Relaxed structures: C2/m TaAs2(20-1) on F-43m CdS(110)

5 cells of TaAs2(20-1) on 5 of CdS(110), with [1-12] along [1-1-2]; the film is strained by +4.1% and +0.8% in the plane and −0.8% along its normal. The learned potential PET-MAD placed the film on the substrate, for up to three pairs of terminations. DFT then relaxed up to 6 Å on each side of the interface, with the rest of the substrate held and the rest of the film rigid, and the same atoms of each slab alone.

The interface (60 As, 55 Cd, 55 S and 30 Ta atoms), relaxed in r2SCAN+rVV10:
200
Lattice="4.1451 5.862 0 -12.4352 11.7241 0 0 0 48" pbc="T T F"
S -6.21 7.452 6.672
S -2.065 7.452 6.672
S 2.08 7.452 6.672
S -10.355 13.314 6.672
S -6.21 13.314 6.672
Cd 0.007 0.443 7.321
Cd -4.138 6.305 7.321
Cd 0.007 6.305 7.321
Cd -8.283 12.167 7.321
Cd -4.138 12.167 7.321
Cd -2.068 2.965 8.769
Cd 2.078 2.965 8.769
Cd -6.213 8.827 8.769
Cd -2.068 8.827 8.769
Cd -6.213 14.689 8.769
S -4.14 4.418 8.938
S 0.005 4.418 8.938
S -8.285 10.28 8.938
S -4.14 10.28 8.938
S -8.285 16.142 8.938
S -6.214 7.373 10.91
S -2.069 7.373 10.91
S 2.076 7.373 10.91
S -10.359 13.235 10.91
S -6.214 13.235 10.91
Cd 0.003 0.048 11.004
Cd -4.142 5.91 11.004
Cd 0.003 5.91 11.004
Cd -8.287 11.772 11.004
Cd -4.142 11.772 11.004
Cd -2.072 2.931 13.014
Cd 2.072 2.931 13.014
S -4.145 4.396 13.014
S 0 4.396 13.014
Cd -6.218 8.793 13.014
Cd -2.073 8.793 13.014
S -8.29 10.258 13.014
S -4.145 10.258 13.014
Cd -6.218 14.655 13.014
S -8.29 16.121 13.014
Cd 0 0 15.087
Cd -4.145 5.862 15.087
Cd 0 5.862 15.087
S -6.218 7.327 15.087
S -2.073 7.327 15.087
S 2.072 7.327 15.087
Cd -8.29 11.724 15.087
Cd -4.145 11.724 15.087
S -10.363 13.19 15.087
S -6.218 13.19 15.087
Cd -2.072 2.931 17.159
Cd 2.072 2.931 17.159
S -4.145 4.396 17.159
S 0 4.396 17.159
Cd -6.218 8.793 17.159
Cd -2.073 8.793 17.159
S -8.29 10.258 17.159
S -4.145 10.258 17.159
Cd -6.218 14.655 17.159
S -8.29 16.121 17.159
Cd 0 0 19.232
Cd -4.145 5.862 19.232
Cd 0 5.862 19.232
S -6.218 7.327 19.232
S -2.073 7.327 19.232
S 2.072 7.327 19.232
Cd -8.29 11.724 19.232
Cd -4.145 11.724 19.232
S -10.363 13.19 19.232
S -6.218 13.19 19.232
Cd -2.072 2.931 21.304
Cd 2.072 2.931 21.304
S -4.145 4.396 21.304
S 0 4.396 21.304
Cd -6.218 8.793 21.304
Cd -2.073 8.793 21.304
S -8.29 10.258 21.304
S -4.145 10.258 21.304
Cd -6.218 14.655 21.304
S -8.29 16.121 21.304
Cd -4.074 6.051 23.216
Cd 0.127 5.89 23.309
Cd -8.389 11.805 23.311
Cd -4.173 11.795 23.315
Cd 4.08 5.78 23.412
S -6.225 7.356 23.363
S -1.932 7.377 23.388
S -10.496 13.174 23.401
S -6.263 13.174 23.386
S 2.118 7.419 23.488
S -8.368 15.661 25.214
S -4.046 4.714 25.341
Cd -6.278 8.976 25.323
Cd -1.898 8.984 25.329
S -8.454 10.211 25.284
S -4.083 10.186 25.262
S 0.068 4.395 25.359
Cd -2.11 3.116 25.589
Cd -10.526 14.377 25.693
Cd -6.163 14.416 25.676
Cd 3.763 5.534 27.032
Cd -0.049 6.164 27.052
S -6.564 7.59 27.411
S -6.067 12.489 27.353
Cd -3.768 11.231 27.518
Cd -8.449 11.321 27.527
Cd -4.113 5.802 27.573
S 2.173 7.434 27.565
S -10.699 12.692 27.574
S -1.357 8.277 27.675
As -10.136 9.784 29.397
As -3.009 4.072 29.522
As 3.107 5.019 29.535
As -6.783 8.617 29.483
As -0.273 6.078 29.618
As -3.622 7.415 29.55
As -2.221 10.935 29.735
As -5.615 12.222 29.717
As -8.746 13.289 29.832
As 0.296 2.858 29.911
Ta 2.088 7.474 30.211
Ta -1.203 8.558 30.224
Ta -11.131 12.156 30.334
Ta -4.503 9.778 30.362
Ta -7.9 10.959 30.407
Ta -4.715 14.187 31.313
Ta 1.149 4.856 31.443
Ta -2.255 5.982 31.399
Ta -5.551 7.136 31.411
Ta -7.975 15.418 31.388
As -1.332 3.55 31.904
As -4.561 4.676 31.914
As -3.743 11.737 31.961
As -7.101 12.965 31.967
As -10.359 14.117 31.96
As 3.486 6.089 32.21
As 0.146 7.252 32.191
As -3.191 8.389 32.226
As -6.507 9.544 32.188
As -9.812 10.73 32.229
As 1.196 5.077 34.117
As -2.116 6.253 34.1
As -5.429 7.424 34.106
As -8.749 8.596 34.084
As -7.916 15.65 34.098
As -1.547 2.896 34.322
As -0.718 9.931 34.322
As -4.034 11.103 34.322
As -7.35 12.275 34.322
As -10.666 13.448 34.322
Ta 3.563 6.333 34.913
Ta 0.247 7.506 34.913
Ta -3.069 8.678 34.913
Ta -6.385 9.851 34.913
Ta -9.701 11.023 34.913
Ta 2.544 3.688 35.991
Ta -0.772 4.86 35.991
Ta -4.088 6.032 35.991
Ta -7.404 7.205 35.991
Ta -6.575 14.239 35.991
As 0.197 2.434 36.585
As -3.119 3.606 36.585
As -2.291 10.641 36.585
As -5.606 11.813 36.585
As -8.923 12.986 36.585
As 1.595 6.124 36.803
As -1.721 7.296 36.803
As -5.037 8.468 36.803
As -8.354 9.641 36.803
As -7.525 16.675 36.803
As 2.675 3.936 38.664
As -0.641 5.109 38.664
As -3.957 6.281 38.664
As -7.273 7.453 38.664
As -6.444 14.488 38.664
As -0.089 1.752 38.945
As 0.74 8.786 38.945
As -2.576 9.959 38.945
As -5.892 11.131 38.945
As -9.209 12.304 38.945
Ta 1.719 6.366 39.529
Ta -1.597 7.538 39.529
Ta -4.913 8.711 39.529
Ta -8.229 9.883 39.529
Ta -11.546 11.056 39.529
Ta 0.706 3.717 40.53
Ta -2.61 4.89 40.53
Ta -5.926 6.062 40.53
Ta -5.097 13.097 40.53
Ta -8.413 14.269 40.53
As -1.578 2.53 41.18
As -0.749 9.564 41.18
As -4.065 10.736 41.18
As -7.381 11.909 41.18
As -10.697 13.081 41.18
As 3.031 4.872 41.389
As -0.285 6.044 41.389
As -3.601 7.217 41.389
As -6.917 8.389 41.389
As -6.088 15.424 41.389

The strained slab of C2/m TaAs2(20-1) alone (60 As and 30 Ta atoms), relaxed in r2SCAN+rVV10:
90
Lattice="4.1451 5.862 0 -12.4352 11.7241 0 0 0 25.6" pbc="T T F"
As 3.118 5.082 6.821
As -0.198 6.254 6.821
As -3.514 7.427 6.821
As -6.83 8.599 6.821
As -10.146 9.771 6.821
As 0.302 2.744 7.076
As -3.015 3.917 7.075
As -2.186 10.951 7.076
As -5.502 12.124 7.076
As -8.818 13.296 7.075
Ta 2.118 7.399 7.721
Ta -1.198 8.571 7.721
Ta -4.514 9.744 7.721
Ta -7.83 10.916 7.721
Ta -11.146 12.088 7.721
Ta 1.136 4.808 8.72
Ta -2.181 5.98 8.72
Ta -5.497 7.153 8.72
Ta -8.813 8.325 8.72
Ta -7.984 15.36 8.72
As -1.24 3.539 9.249
As -4.556 4.711 9.249
As -3.727 11.745 9.249
As -7.043 12.918 9.249
As -10.359 14.09 9.249
As 3.474 6.019 9.573
As 0.158 7.192 9.573
As -3.158 8.364 9.573
As -6.474 9.537 9.573
As -9.79 10.709 9.573
As 1.235 5.049 11.442
As -2.081 6.221 11.442
As -5.397 7.393 11.442
As -8.713 8.566 11.442
As -7.884 15.6 11.442
As -1.513 2.862 11.672
As -0.684 9.897 11.672
As -4 11.069 11.672
As -7.316 12.242 11.672
As -10.632 13.414 11.672
Ta 3.597 6.3 12.264
Ta 0.281 7.472 12.264
Ta -3.035 8.645 12.264
Ta -6.351 9.817 12.264
Ta -9.667 10.989 12.264
Ta 2.578 3.654 13.342
Ta -0.738 4.826 13.342
Ta -4.054 5.999 13.342
Ta -7.37 7.171 13.342
Ta -6.541 14.206 13.342
As 0.231 2.4 13.935
As -3.085 3.573 13.935
As -2.256 10.607 13.935
As -5.572 11.779 13.935
As -8.888 12.952 13.935
As 1.629 6.09 14.153
As -1.687 7.262 14.153
As -5.003 8.435 14.153
As -8.319 9.607 14.153
As -7.49 16.642 14.153
As 2.71 3.902 16.015
As -0.606 5.075 16.015
As -3.922 6.247 16.015
As -7.239 7.42 16.015
As -6.41 14.454 16.015
As -0.055 1.718 16.296
As 0.774 8.753 16.296
As -2.542 9.925 16.296
As -5.858 11.098 16.296
As -9.174 12.27 16.296
Ta 1.753 6.332 16.88
Ta -1.563 7.505 16.88
Ta -4.879 8.677 16.88
Ta -8.195 9.849 16.88
Ta -11.511 11.022 16.88
Ta 0.74 3.684 17.88
Ta -2.576 4.856 17.88
Ta -5.892 6.029 17.88
Ta -5.063 13.063 17.88
Ta -8.379 14.235 17.88
As -1.544 2.496 18.531
As -0.715 9.53 18.531
As -4.031 10.703 18.531
As -7.347 11.875 18.531
As -10.663 13.047 18.531
As 3.065 4.838 18.739
As -0.251 6.011 18.739
As -3.567 7.183 18.739
As -6.883 8.355 18.739
As -6.054 15.39 18.739
